Relaxed point defects in NaGaO2 (R-3m)

Each is one defect in a periodic cell, named by the atoms that it adds and removes. Nearby atoms may have rearranged, and its site needn't be the most stable one. Unless it was free, the lattice is the bulk crystal's, which may come from another functional.

Na in place of one O atom (Ga20Na21O39, charge +1), loosely relaxed in r2SCAN:
80
Lattice="7.4431 4.2973 -5.3153 -7.4431 4.2973 -5.3153 0 10.3135 0" pbc="T T T"
O -1.493 9.457 -8.987
O 1.444 9.549 -9.005
O -0.024 12.075 -9.038
O -1.506 14.626 -9.029
O 1.47 14.615 -9.006
O -0.097 17.182 -9.019
Ga -1.57 7.697 -8.021
Ga -2.986 10.318 -7.955
Ga -0.005 10.415 -8.019
Ga -1.497 12.917 -7.969
Ga 1.488 12.927 -7.95
Ga -2.989 15.474 -7.99
Ga -0.018 15.485 -7.961
Ga 2.964 15.524 -7.981
Ga 2.956 10.332 -7.949
Ga 1.139 7.938 -7.417
O -4.473 6.04 -6.905
O -1.521 6.025 -6.891
O 1.449 6.044 -6.882
O 4.455 6.019 -6.883
O -2.952 8.595 -6.904
O 2.931 8.615 -6.879
O -4.456 11.158 -6.914
O -1.469 11.153 -6.906
O 1.461 11.193 -6.886
O 4.435 11.184 -6.894
O -2.964 13.743 -6.916
O -0.015 13.766 -6.905
O 2.953 13.78 -6.904
Na -4.131 4.473 -5.392
Na 7.126 4.465 -5.406
Na -5.945 11.679 -5.384
Na 1.483 4.293 -5.3
Na 4.387 4.305 -5.321
Na -5.971 6.911 -5.314
Na -2.976 6.938 -5.287
Na 2.976 6.875 -5.29
Na 5.906 6.944 -5.318
Na -4.44 9.416 -5.295
Na 7.395 9.427 -5.312
Na -1.487 9.462 -5.286
Na 4.444 9.464 -5.303
Na -2.935 12.003 -5.323
Na -0.003 12.047 -5.294
Na 5.914 12.02 -5.324
Na 2.956 12.056 -5.311
Na -1.442 14.588 -5.296
Na -0.063 6.785 -5.2
Na 1.533 9.551 -5.194
Na -5.929 13.76 -4.726
O -4.339 12.822 -3.771
O -0.011 5.144 -3.692
O -2.986 5.178 -3.684
O 2.969 5.153 -3.701
O -4.485 7.749 -3.696
O -1.5 7.736 -3.697
O 1.479 7.742 -3.693
O 4.461 7.737 -3.699
O -2.978 10.298 -3.711
O -0.005 10.315 -3.688
O 2.97 10.321 -3.677
O -1.48 12.895 -3.705
O 1.474 12.894 -3.697
O 4.421 12.898 -3.728
Ga -3.031 3.426 -2.664
Ga 1.476 6.004 -2.666
Ga -1.523 11.187 -2.677
Ga -0.031 3.441 -2.643
Ga 2.942 3.444 -2.647
Ga -1.519 6.015 -2.626
Ga -3.002 8.609 -2.642
Ga -0.026 8.593 -2.64
Ga 2.975 8.588 -2.643
Ga 1.468 11.193 -2.63
O -0.02 1.74 -1.584
O -1.528 4.302 -1.589
O 1.48 4.312 -1.577
O -0.022 6.868 -1.593
O -1.521 9.453 -1.594
O 1.475 9.457 -1.562

Na in place of one O atom (Ga20Na21O39, charge +3), loosely relaxed in r2SCAN:
80
Lattice="7.4431 4.2973 -5.3153 -7.4431 4.2973 -5.3153 0 10.3135 0" pbc="T T T"
O 0.001 12.128 -9.105
O -1.409 9.428 -8.981
O 1.41 9.429 -8.981
O -1.479 14.67 -9.026
O 1.482 14.672 -9.026
O 0.001 17.3 -8.97
Ga 0 10.513 -8.151
Ga -1.642 7.667 -8.147
Ga 1.643 7.666 -8.147
Ga -2.983 10.323 -7.996
Ga 2.986 10.324 -7.999
Ga -1.497 12.95 -7.988
Ga 1.499 12.952 -7.989
Ga -2.99 15.461 -7.968
Ga 0.001 15.488 -7.987
Ga 2.992 15.462 -7.971
O -1.435 11.137 -6.951
O 1.439 11.142 -6.954
O -4.448 6.027 -6.927
O 4.448 6.028 -6.928
O -1.468 6.102 -6.937
O 1.463 6.107 -6.932
O -2.899 8.591 -6.945
O 2.895 8.594 -6.941
O -4.462 11.166 -6.943
O 4.464 11.168 -6.945
O -2.959 13.75 -6.916
O 0.001 13.778 -6.924
O 2.961 13.753 -6.919
Na -5.942 6.88 -5.362
Na 5.944 6.879 -5.361
Na 0.032 8.532 -5.405
Na -5.949 12.019 -5.364
Na 5.951 12.019 -5.364
Na -4.461 14.63 -5.368
Na 4.462 14.632 -5.369
Na -0.014 6.347 -5.28
Na -2.998 6.876 -5.329
Na 2.999 6.875 -5.326
Na -4.552 9.449 -5.319
Na 4.559 9.448 -5.315
Na -1.875 9.694 -5.291
Na 1.895 9.724 -5.296
Na -2.999 12.081 -5.345
Na 0 12.052 -5.33
Na 3.004 12.092 -5.346
Na -1.54 14.526 -5.304
Na 1.539 14.532 -5.304
O -1.459 7.726 -3.812
O 1.469 7.725 -3.805
O 0.005 10.249 -3.825
O -4.415 12.877 -3.789
O 4.417 12.878 -3.79
O -2.997 5.14 -3.722
O 0.001 5.065 -3.669
O 2.999 5.14 -3.722
O -4.49 7.736 -3.72
O 4.494 7.735 -3.718
O -3.03 10.32 -3.686
O 3.035 10.321 -3.68
O -1.485 12.852 -3.726
O 1.487 12.852 -3.727
Ga -2.933 3.424 -2.675
Ga 0.001 3.396 -2.652
Ga 2.934 3.424 -2.674
Ga -1.49 5.99 -2.665
Ga 1.493 5.99 -2.666
Ga -2.981 8.583 -2.675
Ga 0.002 8.579 -2.654
Ga 2.984 8.582 -2.672
Ga -1.491 11.159 -2.678
Ga 1.493 11.158 -2.676
O 0 1.674 -1.626
O -1.504 4.279 -1.601
O 1.503 4.279 -1.602
O 0 6.871 -1.639
O -1.488 9.438 -1.642
O 1.489 9.438 -1.639
Na 0 10.309 -0.056
Na 0.001 5.182 -0.036

Na in place of one O atom (Ga20Na21O39, charge +2, atomic moments summing to 0.5 μB), loosely relaxed in r2SCAN:
80
Lattice="7.4431 4.2973 -5.3153 -7.4431 4.2973 -5.3153 0 10.3135 0" pbc="T T T"
O 0.023 12.044 -9.014
O -1.469 14.607 -8.999
O 1.505 14.619 -9.004
O -1.414 9.408 -8.864
O 1.491 9.431 -8.942
O 0.02 17.202 -8.944
Ga -1.547 7.655 -7.968
Ga 0.036 10.398 -7.969
Ga 1.511 12.9 -7.961
Ga 2.998 15.454 -7.955
Ga 1.582 7.684 -7.947
Ga -2.969 10.305 -7.893
Ga 3.01 10.311 -7.936
Ga -1.48 12.909 -7.91
Ga -2.974 15.438 -7.944
Ga 0.018 15.45 -7.932
O -4.45 5.998 -6.883
O -1.463 6.017 -6.871
O 1.509 6.013 -6.87
O 4.489 6.004 -6.896
O -2.947 8.564 -6.867
O 2.994 8.581 -6.869
O 1.494 11.143 -6.878
O -4.445 11.156 -6.88
O -1.452 11.155 -6.866
O 4.481 11.176 -6.89
O -2.956 13.743 -6.88
O 0.018 13.742 -6.888
O 2.966 13.726 -6.92
Na 5.978 5.129 -5.623
Na -4.368 4.298 -5.297
Na -1.477 4.293 -5.283
Na 1.433 4.29 -5.282
Na 0.02 6.807 -5.25
Na -5.92 6.879 -5.297
Na -2.963 6.862 -5.276
Na 2.993 6.865 -5.272
Na -4.456 9.425 -5.286
Na -1.511 9.446 -5.282
Na 1.549 9.448 -5.259
Na -7.39 9.507 -5.298
Na 4.459 9.508 -5.289
Na -5.902 11.959 -5.304
Na -2.973 12.035 -5.305
Na 0.036 12.04 -5.307
Na 2.957 11.968 -5.292
Na 5.972 12.001 -5.304
Na 5.952 7.289 -5.245
Na -7.049 14.401 -5.214
Na 4.103 14.393 -5.238
O -2.968 5.149 -3.684
O 0.021 5.144 -3.688
O 3.004 5.139 -3.661
O -4.46 7.717 -3.689
O -1.468 7.73 -3.705
O 1.51 7.716 -3.702
O 4.493 7.718 -3.663
O -2.974 10.302 -3.72
O 0.03 10.294 -3.734
O 3.001 10.299 -3.691
O -4.444 12.885 -3.7
O -1.471 12.891 -3.718
O 1.514 12.882 -3.692
O 4.471 12.858 -3.694
Ga -1.462 11.158 -2.818
Ga -2.944 3.439 -2.638
Ga 0.028 3.437 -2.641
Ga 2.967 3.419 -2.592
Ga -1.466 6.018 -2.641
Ga 1.506 6.006 -2.631
Ga -2.961 8.57 -2.647
Ga 0.024 8.571 -2.648
Ga 2.995 8.573 -2.639
Ga 1.518 11.161 -2.644
O 0.013 1.703 -1.59
O -1.471 4.323 -1.602
O 1.498 4.286 -1.561
O 0.021 6.878 -1.579
O -1.473 9.449 -1.599
O 1.529 9.43 -1.602

Na in place of one Ga atom (Ga19Na21O40, charge -2), relaxed in r2SCAN:
80
Lattice="7.4431 4.2973 -5.3153 -7.4431 4.2973 -5.3153 0 10.3135 0" pbc="T T T"
Na 0.002 13.696 -10.621
O -1.478 9.451 -9.029
O 1.481 9.451 -9.029
O 0.002 12.022 -9.028
O -1.476 14.614 -9.042
O 1.479 14.614 -9.042
O 0.002 17.194 -9.039
Ga -1.487 7.733 -7.973
Ga 1.491 7.733 -7.973
Ga -2.98 10.316 -7.964
Ga 0.002 10.305 -7.963
Ga 2.983 10.316 -7.965
Ga -1.49 12.889 -7.974
Ga 1.494 12.889 -7.974
Ga -2.98 15.463 -7.983
Ga 0.002 15.475 -7.985
Ga 2.983 15.463 -7.983
O -4.441 6.033 -6.929
O -1.478 6.015 -6.919
O 1.482 6.015 -6.919
O 4.444 6.033 -6.929
O -2.958 8.592 -6.909
O 0.002 8.586 -6.909
O 2.961 8.593 -6.909
O -4.434 11.161 -6.888
O -1.476 11.165 -6.906
O 1.479 11.165 -6.906
O 4.438 11.161 -6.888
O -2.934 13.753 -6.92
O 0.002 13.757 -6.921
O 2.938 13.753 -6.92
Na -5.977 12.044 -5.376
Na 5.981 12.045 -5.375
Na -4.426 4.311 -5.303
Na -1.486 4.32 -5.306
Na 1.491 4.319 -5.307
Na 4.431 4.311 -5.301
Na -5.953 6.848 -5.327
Na 5.957 6.849 -5.327
Na -3.012 6.858 -5.33
Na 0.002 6.907 -5.254
Na 3.016 6.858 -5.33
Na -4.468 9.446 -5.32
Na -1.461 9.439 -5.256
Na 1.467 9.439 -5.257
Na 4.472 9.446 -5.32
Na -2.972 12.036 -5.314
Na 2.975 12.037 -5.314
Na 0.001 12.084 -5.327
O -1.65 7.638 -3.785
O 1.654 7.638 -3.786
O 0.002 10.494 -3.794
O -2.999 5.135 -3.704
O 0.002 5.132 -3.736
O 3.002 5.135 -3.704
O -4.505 7.729 -3.713
O 4.508 7.729 -3.712
O -3.006 10.321 -3.745
O 3.009 10.321 -3.745
O -4.482 12.889 -3.723
O -1.505 12.912 -3.72
O 1.508 12.911 -3.72
O 4.485 12.889 -3.723
Ga -2.972 3.435 -2.658
Ga 0.002 3.435 -2.659
Ga 2.975 3.435 -2.658
Ga 1.468 6.052 -2.651
Ga -2.93 8.593 -2.659
Na 0.003 8.592 -2.659
Ga 2.935 8.592 -2.659
Ga -1.464 11.131 -2.666
Ga 1.468 11.132 -2.667
Ga -1.464 6.052 -2.65
O 0.001 1.738 -1.582
O -1.505 4.273 -1.597
O 1.508 4.272 -1.597
O 0.002 6.691 -1.523
O -1.65 9.546 -1.531
O 1.654 9.546 -1.532
Na 0.003 10.279 -0.061

Na in place of one Ga atom (Ga19Na21O40, charge -1, atomic moments summing to 0.8 μB), relaxed in r2SCAN:
80
Lattice="7.4431 4.2973 -5.3153 -7.4431 4.2973 -5.3153 0 10.3135 0" pbc="T T T"
Na 0.001 13.691 -10.602
O -1.481 9.448 -9.029
O 1.485 9.448 -9.028
O 0.001 12.019 -9.027
O -1.479 14.613 -9.04
O 1.482 14.613 -9.041
O 0.001 17.192 -9.039
Ga -1.485 7.733 -7.973
Ga 1.489 7.732 -7.974
Ga -2.972 10.317 -7.964
Ga 0.002 10.305 -7.964
Ga 2.977 10.317 -7.967
Ga -1.485 12.89 -7.973
Ga 1.488 12.889 -7.974
Ga -2.973 15.462 -7.981
Ga 0.002 15.474 -7.983
Ga 2.976 15.462 -7.983
O -4.449 6.03 -6.924
O -1.481 6.017 -6.92
O 1.485 6.017 -6.919
O 4.455 6.027 -6.924
O -2.967 8.593 -6.914
O 0.003 8.588 -6.908
O 2.971 8.592 -6.912
O -4.442 11.16 -6.896
O -1.478 11.167 -6.906
O 1.483 11.166 -6.907
O 4.445 11.161 -6.896
O -2.938 13.753 -6.919
O 0.003 13.76 -6.921
O 2.945 13.753 -6.921
Na -5.963 12.038 -5.356
Na 5.968 12.036 -5.356
Na -4.426 4.306 -5.296
Na -1.482 4.321 -5.314
Na 1.488 4.319 -5.314
Na 4.429 4.307 -5.294
Na -5.957 6.849 -5.318
Na -3.013 6.863 -5.338
Na -0.001 6.901 -5.273
Na 3.018 6.86 -5.339
Na 5.96 6.85 -5.318
Na -4.467 9.448 -5.316
Na -1.476 9.445 -5.276
Na 1.48 9.447 -5.276
Na 4.472 9.448 -5.316
Na -2.973 12.035 -5.318
Na 2.975 12.035 -5.317
Na 0.002 12.088 -5.345
O -1.646 7.646 -3.783
O 1.651 7.645 -3.783
O 0 10.496 -3.793
O -2.99 5.138 -3.709
O 0.003 5.142 -3.726
O 2.993 5.141 -3.708
O -4.502 7.729 -3.714
O 4.501 7.729 -3.712
O -2.998 10.322 -3.737
O 3.002 10.321 -3.737
O -4.472 12.889 -3.719
O -1.498 12.908 -3.719
O 1.501 12.907 -3.717
O 4.476 12.89 -3.72
Ga -2.979 3.437 -2.659
Ga 0.002 3.435 -2.659
Ga 2.983 3.434 -2.658
Ga -1.482 6.041 -2.66
Ga 1.485 6.037 -2.656
Ga -2.957 8.589 -2.664
Na 0.002 8.591 -2.66
Ga 2.961 8.596 -2.653
Ga -1.482 11.147 -2.661
Ga 1.485 11.143 -2.657
O 0.001 1.729 -1.591
O -1.497 4.277 -1.6
O 1.502 4.277 -1.598
O 0.004 6.688 -1.524
O -1.647 9.538 -1.535
O 1.65 9.538 -1.534
Na 0.003 10.283 -0.045

Ga in place of one O atom (Ga21Na20O39, charge +1, atomic moments summing to 1.4 μB), relaxed in r2SCAN:
80
Lattice="7.4431 4.2973 -5.3153 -7.4431 4.2973 -5.3153 0 10.3135 0" pbc="T T T"
O -1.529 9.486 -9.159
O 1.482 9.471 -9.102
O -0.007 12.097 -9.114
O 1.489 14.609 -9.054
O -0.013 17.187 -9.101
O -1.491 14.64 -9.025
Ga -1.602 7.721 -8.195
Ga -0.046 10.444 -8.201
Ga 1.614 7.66 -8.116
Ga -3.003 10.334 -8.011
Ga 2.984 10.299 -8.001
Ga -1.511 12.932 -7.986
Ga 1.491 12.909 -7.995
Ga 2.986 15.437 -7.975
Ga -2.975 15.482 -7.963
Ga 0.012 15.473 -7.997
O -2.976 8.607 -6.985
O 3.042 8.605 -6.956
O 1.443 11.098 -6.959
O -1.502 11.19 -6.988
O 1.511 5.943 -6.949
O -4.439 6.046 -6.915
O 4.457 6.021 -6.93
O -1.446 6.088 -6.95
O -4.453 11.167 -6.902
O 4.452 11.157 -6.914
O -0.001 13.736 -6.936
O 2.961 13.71 -6.912
O -2.96 13.771 -6.894
Ga 0.067 8.594 -6.577
Na -5.925 6.898 -5.358
Na 2.943 6.894 -5.351
Na 5.912 6.907 -5.373
Na -5.955 12.019 -5.352
Na 5.949 12.013 -5.363
Na 4.422 14.631 -5.377
Na -4.444 4.326 -5.346
Na -2.943 6.902 -5.338
Na -4.503 9.445 -5.322
Na 4.515 9.459 -5.319
Na -0.005 11.983 -5.343
Na 2.974 12.034 -5.335
Na -2.981 12.056 -5.331
Na 1.498 14.549 -5.321
Na -1.484 14.574 -5.316
Na -1.73 9.585 -5.17
Na 0.03 6.603 -5.136
Na 1.751 9.565 -5.11
O -4.429 12.873 -3.779
O 4.424 12.882 -3.792
O 0.004 5.092 -3.68
O -2.958 5.154 -3.745
O 2.957 5.163 -3.736
O -4.475 7.729 -3.716
O -1.497 7.718 -3.709
O 1.505 7.726 -3.688
O 4.449 7.765 -3.728
O -3.02 10.315 -3.678
O 0.005 10.319 -3.698
O 3.028 10.343 -3.657
O -1.48 12.867 -3.724
O 1.488 12.87 -3.718
Ga -2.935 3.434 -2.678
Ga 0.004 3.418 -2.653
Ga 2.944 3.446 -2.678
Ga 0 8.59 -2.681
Ga -1.494 6 -2.647
Ga 1.492 6.008 -2.637
Ga -2.981 8.57 -2.64
Ga 2.985 8.593 -2.622
Ga -1.486 11.171 -2.638
Ga 1.493 11.182 -2.629
O 0.004 1.726 -1.585
O -1.482 4.293 -1.6
O 1.498 4.295 -1.595
O -0.003 6.87 -1.609
O -1.495 9.447 -1.606
O 1.5 9.459 -1.596
Na 0.004 10.308 -0.055
Na 0.001 5.177 -0.024

Ga in place of one O atom (Ga21Na20O39, charge +3), loosely relaxed in r2SCAN:
80
Lattice="7.4431 4.2973 -5.3153 -7.4431 4.2973 -5.3153 0 10.3135 0" pbc="T T T"
O -0.004 12.114 -9.083
O -1.403 9.421 -8.956
O 1.445 9.471 -9.041
O -1.483 14.643 -9.048
O 1.489 14.709 -9.005
O -0.015 17.247 -9.031
Ga 1.592 7.699 -8.357
Ga -1.606 7.687 -8.06
Ga -0.006 10.481 -8.08
Ga -2.975 10.31 -7.96
Ga 2.959 10.362 -7.975
Ga -1.493 12.936 -7.998
Ga 1.487 12.964 -7.99
Ga -2.987 15.466 -7.987
Ga -0.028 15.483 -7.983
Ga 3.028 15.452 -8.005
O -1.519 6.043 -6.966
O -4.51 11.184 -7.012
O 1.447 11.22 -6.98
O -4.465 6.02 -6.913
O 4.448 6.026 -6.945
O 1.441 6.181 -6.873
O -2.94 8.594 -6.924
O 2.792 8.573 -6.867
O -1.458 11.161 -6.934
O 4.417 11.16 -6.887
O -2.962 13.736 -6.921
O -0.003 13.8 -6.924
O 2.962 13.797 -6.923
Ga 1.03 7.982 -6.006
Na -5.959 11.989 -5.42
Na -2.976 11.984 -5.36
Na 5.956 12.02 -5.352
Na -4.433 14.628 -5.402
Na 1.488 4.304 -5.307
Na 3.19 6.75 -5.258
Na -5.959 6.906 -5.337
Na -3.098 6.915 -5.315
Na 5.984 6.89 -5.331
Na 4.456 9.443 -5.298
Na -4.479 9.466 -5.332
Na -1.512 9.461 -5.286
Na -0.063 12.116 -5.328
Na 3.04 12.169 -5.335
Na -1.563 14.478 -5.31
Na 4.489 14.608 -5.342
Na 1.593 10.131 -5.15
Na -0.535 6.44 -5.113
O 1.431 7.734 -4.029
O -4.402 12.874 -3.807
O 4.44 12.894 -3.758
O -3.032 5.132 -3.668
O -0.023 5.062 -3.659
O 2.995 5.127 -3.721
O -1.554 7.706 -3.695
O 4.492 7.723 -3.719
O -4.495 7.764 -3.712
O -2.981 10.307 -3.737
O -0.019 10.326 -3.711
O 3.028 10.326 -3.675
O 1.486 12.85 -3.724
O -1.49 12.868 -3.71
Ga -2.918 3.412 -2.677
Ga 2.95 3.421 -2.669
Ga 1.477 5.951 -2.693
Ga -2.991 8.6 -2.664
Ga -0.033 8.593 -2.729
Ga 3.013 8.605 -2.686
Ga -1.487 11.154 -2.671
Ga 0.004 3.397 -2.641
Ga -1.526 5.995 -2.579
Ga 1.482 11.179 -2.61
O 0.026 6.885 -1.685
O 1.487 9.396 -1.68
O -0.009 1.709 -1.582
O -1.531 4.286 -1.569
O 1.498 4.283 -1.598
O -1.504 9.443 -1.616
Na -0.031 10.309 -0.076
Na 0 5.182 -0.025

Ga in place of one O atom (Ga21Na20O39, charge +5), relaxed in r2SCAN:
80
Lattice="7.4431 4.2973 -5.3153 -7.4431 4.2973 -5.3153 0 10.3135 0" pbc="T T T"
O -0.001 12.199 -9.081
Ga 0.019 8.592 -8.954
O -1.478 9.49 -9.035
O 1.443 9.593 -9.035
O -1.487 14.698 -8.975
O 1.495 14.698 -8.972
O 0.028 17.171 -8.927
Ga -1.552 12.997 -7.981
Ga 1.561 13.002 -7.973
Ga -3.081 15.37 -7.992
Ga 3.094 15.36 -7.998
Ga -3.05 10.353 -7.887
Ga 3.055 10.36 -7.885
Ga 0.022 10.841 -7.876
Ga 0 15.372 -7.851
Ga -1.939 7.448 -7.777
Ga 1.939 7.407 -7.751
O -4.443 6.038 -6.941
O 4.437 6.042 -6.946
O -1.485 11.124 -6.865
O -4.475 11.172 -6.884
O 4.482 11.17 -6.882
O -2.984 13.748 -6.901
O 0.001 13.697 -6.886
O 2.996 13.75 -6.9
O -1.437 6 -6.797
O 1.433 5.974 -6.772
O -2.922 8.638 -6.823
O 2.892 8.643 -6.83
O 1.509 11.154 -6.847
Na 5.949 6.937 -5.359
Na -5.951 6.955 -5.369
Na -5.918 12.004 -5.352
Na -1.501 4.277 -5.271
Na 1.506 4.266 -5.263
Na 4.491 9.448 -5.296
Na -4.493 9.45 -5.297
Na -2.97 12.035 -5.33
Na 2.978 12.037 -5.32
Na 5.925 12.007 -5.348
Na 0.003 12.067 -5.253
Na -4.431 14.611 -5.344
Na 4.43 14.606 -5.345
Na -3.041 6.832 -5.206
Na -0.001 6.754 -5.167
Na 3.041 6.829 -5.198
Na -1.545 9.475 -5.214
Na 1.545 9.486 -5.205
O -4.405 12.86 -3.757
O -1.479 12.882 -3.75
O 4.403 12.851 -3.757
O -3.036 5.131 -3.658
O -0.001 5.129 -3.681
O 3.032 5.13 -3.658
O -4.5 7.726 -3.666
O -1.495 7.699 -3.735
O 1.499 7.702 -3.733
O 4.508 7.718 -3.666
O -2.97 10.285 -3.75
O 0.002 10.29 -3.736
O 2.979 10.283 -3.741
O 1.48 12.88 -3.744
Ga -2.838 3.434 -2.693
Ga 0 3.449 -2.662
Ga 2.837 3.435 -2.684
Ga -2.945 8.56 -2.659
Ga 0.002 8.551 -2.714
Ga 2.952 8.564 -2.655
Ga -1.489 11.177 -2.735
Ga 1.495 11.176 -2.729
Ga -1.468 6.014 -2.627
Ga 1.471 6.016 -2.629
O -0.003 1.769 -1.662
O -1.53 9.44 -1.652
O -1.494 4.306 -1.588
O 1.488 4.312 -1.588
O 0.001 6.898 -1.596
O 1.529 9.441 -1.646
Na -0.007 10.33 -0.61
Na -0.001 5.227 -0.02

Ga in place of one O atom (Ga21Na20O39, charge -1, atomic moments summing to 1.5 μB), loosely relaxed in r2SCAN:
80
Lattice="7.4431 4.2973 -5.3153 -7.4431 4.2973 -5.3153 0 10.3135 0" pbc="T T T"
Na 0.002 8.592 -10.598
O -1.601 9.528 -9.181
O 1.56 9.534 -9.138
O -0.009 12.062 -9.076
O 1.5 14.578 -9.063
O -0.028 17.095 -9.122
O -1.503 14.593 -9.048
Ga -1.586 7.735 -8.072
Ga -0.031 10.402 -8.097
Ga 1.616 7.686 -7.969
Ga -3.008 10.329 -8.012
Ga 2.998 10.315 -8.007
Ga -1.52 12.918 -7.982
Ga 1.511 12.901 -7.985
Ga 2.99 15.429 -7.961
Ga -2.981 15.458 -7.954
Ga 0.006 15.465 -7.986
O 1.542 5.802 -6.902
O -1.515 5.9 -6.918
O -4.473 6.033 -6.914
O 4.481 6.023 -6.922
O -3.138 8.642 -6.947
O 3.197 8.657 -6.923
O -4.493 11.179 -6.903
O 1.565 11.235 -6.94
O 4.494 11.176 -6.913
O -1.595 11.266 -6.947
O -0.004 13.712 -6.935
O 3.012 13.712 -6.908
O -3.011 13.751 -6.895
Ga 0.021 8.574 -6.649
Na -2.921 6.91 -5.366
Na 2.925 6.903 -5.368
Na -0.005 11.947 -5.363
Na 4.425 14.634 -5.353
Na -4.45 4.329 -5.322
Na -5.93 6.914 -5.336
Na 5.922 6.915 -5.347
Na -4.515 9.462 -5.323
Na 4.535 9.469 -5.314
Na -5.963 12.033 -5.323
Na 3.01 12.046 -5.318
Na 5.95 12.026 -5.339
Na -3.017 12.063 -5.312
Na -1.488 14.542 -5.33
Na 1.495 14.509 -5.319
Na 0.029 6.597 -5.202
Na -1.725 9.578 -5.217
Na 1.747 9.556 -5.199
O -2.918 5.167 -3.763
O 2.918 5.169 -3.754
O 0.004 5.102 -3.695
O -1.484 7.731 -3.704
O 1.491 7.734 -3.691
O -4.424 7.755 -3.747
O 4.416 7.77 -3.745
O -2.998 10.332 -3.686
O 0.005 10.329 -3.688
O 3.004 10.342 -3.675
O -4.443 12.886 -3.72
O -1.474 12.871 -3.723
O 1.479 12.869 -3.717
O 4.433 12.892 -3.74
Ga -2.92 3.45 -2.665
Ga 2.932 3.452 -2.666
Ga -1.485 6.008 -2.654
Ga 0.001 8.595 -2.683
Ga 0.004 3.424 -2.65
Ga 1.486 6.012 -2.647
Ga -2.968 8.575 -2.646
Ga 2.97 8.589 -2.634
Ga -1.481 11.174 -2.627
Ga 1.487 11.176 -2.623
O 0.003 1.726 -1.577
O -1.441 4.298 -1.596
O 1.46 4.297 -1.593
O 0 6.87 -1.605
O -1.483 9.454 -1.597
O 1.485 9.459 -1.588
Na 0.003 5.172 -0.002

Ga in place of one O atom (Ga21Na20O39, charge -3), loosely relaxed in r2SCAN:
80
Lattice="7.4431 4.2973 -5.3153 -7.4431 4.2973 -5.3153 0 10.3135 0" pbc="T T T"
Na 0.001 8.603 -10.585
Na 0.001 13.766 -10.612
O -1.699 9.558 -9.258
O 1.697 9.557 -9.255
O 0.009 16.959 -9.24
O 0.001 12.028 -9.053
O -1.512 14.537 -9.062
O 1.514 14.537 -9.061
Ga 1.498 7.75 -8.089
Ga -1.5 7.76 -8.093
Ga 0.007 10.324 -8.082
Ga -3.003 10.322 -8.02
Ga 3.006 10.32 -8.021
Ga -1.524 12.881 -7.971
Ga 1.526 12.883 -7.972
Ga 0 15.45 -7.988
Ga -2.962 15.45 -7.945
Ga 2.965 15.45 -7.948
O -1.511 5.74 -6.878
O 1.514 5.751 -6.884
O -4.468 6.047 -6.913
O 4.47 6.047 -6.913
O -3.214 8.698 -6.914
O 3.21 8.695 -6.915
O -4.52 11.181 -6.902
O 4.523 11.181 -6.9
O -1.71 11.309 -6.905
O 1.712 11.309 -6.908
O -3.041 13.737 -6.898
O 0.002 13.662 -6.929
O 3.041 13.737 -6.897
Ga -0.004 8.594 -6.588
Na -4.392 4.336 -5.351
Na 4.392 4.335 -5.352
Na -2.852 6.933 -5.405
Na 2.858 6.932 -5.403
Na 0.001 11.848 -5.414
Na -5.937 12.015 -5.353
Na -5.911 6.942 -5.333
Na 5.913 6.942 -5.333
Na -4.522 9.474 -5.314
Na 4.522 9.474 -5.314
Na 5.945 12.017 -5.348
Na -3.044 12.064 -5.293
Na 3.046 12.063 -5.293
Na -1.469 14.478 -5.319
Na 1.471 14.482 -5.322
Na 0.001 6.575 -5.233
Na -1.753 9.582 -5.223
Na 1.752 9.581 -5.224
O -2.874 5.167 -3.766
O 2.874 5.167 -3.768
O -4.378 7.778 -3.766
O 4.381 7.778 -3.767
O 0.001 5.099 -3.695
O -1.489 7.74 -3.664
O 1.491 7.74 -3.665
O -2.999 10.359 -3.671
O 3.002 10.359 -3.671
O -4.451 12.889 -3.715
O -1.479 12.874 -3.707
O 1.481 12.874 -3.708
O 4.453 12.889 -3.715
O 0.001 10.365 -3.637
Ga -2.953 3.466 -2.653
Ga 2.954 3.467 -2.654
Ga 0.001 8.608 -2.697
Ga 0.001 3.43 -2.64
Ga -1.481 6.012 -2.646
Ga 1.484 6.012 -2.647
Ga -2.967 8.583 -2.632
Ga 2.97 8.583 -2.634
Ga -1.489 11.191 -2.602
Ga 1.492 11.191 -2.603
O 0.001 1.749 -1.554
O -1.439 4.301 -1.585
O 1.438 4.3 -1.585
O 0.001 6.865 -1.606
O -1.483 9.471 -1.582
O 1.486 9.471 -1.582
